Relaxed structures: Fm-3m Au(111) on C2/c BeP2(110)

15 cells of Au(111) on 2 of BeP2(110), with [2-31] along [001]; the film is strained by +3.0% and −3.5% in the plane and +0.4% along its normal. The learned potential PET-MAD placed the film on the substrate, for up to three pairs of terminations. DFT then relaxed up to 6 Å on each side of the interface, with the rest of the substrate held and the rest of the film rigid, and the same atoms of each slab alone.

The strained slab of Fm-3m Au(111) alone (Au75), relaxed in r2SCAN+rVV10:
75
Lattice="1.7652 7.7052 0 -14.1617 0 0 0 0 23.04" pbc="T T F"
Au -11.567 1.959 6.783
Au -8.735 1.959 6.783
Au -5.903 1.958 6.783
Au -3.071 1.959 6.783
Au -0.238 1.959 6.783
Au -12.866 4.528 6.783
Au -10.034 4.528 6.783
Au -7.201 4.527 6.783
Au -4.369 4.528 6.783
Au -1.536 4.528 6.783
Au -11.333 7.096 6.782
Au -8.501 7.096 6.782
Au -5.669 7.096 6.782
Au -2.836 7.096 6.783
Au -0.004 7.096 6.783
Au -11.691 0.291 9.175
Au -8.859 0.292 9.174
Au -6.026 0.291 9.175
Au -3.194 0.291 9.175
Au -0.362 0.291 9.175
Au -12.991 2.86 9.175
Au -10.158 2.86 9.174
Au -7.326 2.86 9.175
Au -4.494 2.86 9.174
Au -1.662 2.86 9.175
Au -11.458 5.429 9.175
Au -8.625 5.429 9.175
Au -5.793 5.429 9.175
Au -2.961 5.428 9.175
Au -0.129 5.429 9.175
Au -13.108 1.183 11.524
Au -10.275 1.183 11.524
Au -7.443 1.183 11.524
Au -4.611 1.183 11.524
Au -1.778 1.183 11.524
Au -11.575 3.751 11.524
Au -8.743 3.751 11.524
Au -5.91 3.751 11.524
Au -3.078 3.751 11.524
Au -0.246 3.751 11.524
Au -10.043 6.32 11.524
Au -7.21 6.32 11.524
Au -4.378 6.32 11.524
Au -1.546 6.32 11.524
Au 1.287 6.32 11.524
Au -11.659 2.053 13.903
Au -8.827 2.053 13.903
Au -5.995 2.053 13.903
Au -3.162 2.053 13.903
Au -0.33 2.053 13.903
Au -12.959 4.622 13.903
Au -10.127 4.622 13.903
Au -7.294 4.622 13.903
Au -4.462 4.622 13.903
Au -1.63 4.622 13.903
Au -11.427 7.19 13.903
Au -8.594 7.19 13.903
Au -5.762 7.19 13.903
Au -2.93 7.19 13.903
Au -0.097 7.19 13.903
Au -11.749 0.352 16.342
Au -8.916 0.352 16.342
Au -6.084 0.352 16.342
Au -3.252 0.352 16.342
Au -0.42 0.352 16.342
Au -13.049 2.921 16.342
Au -10.216 2.921 16.342
Au -7.384 2.921 16.342
Au -4.552 2.921 16.342
Au -1.719 2.921 16.342
Au -11.516 5.489 16.342
Au -8.684 5.489 16.342
Au -5.851 5.489 16.342
Au -3.019 5.489 16.342
Au -0.187 5.489 16.342
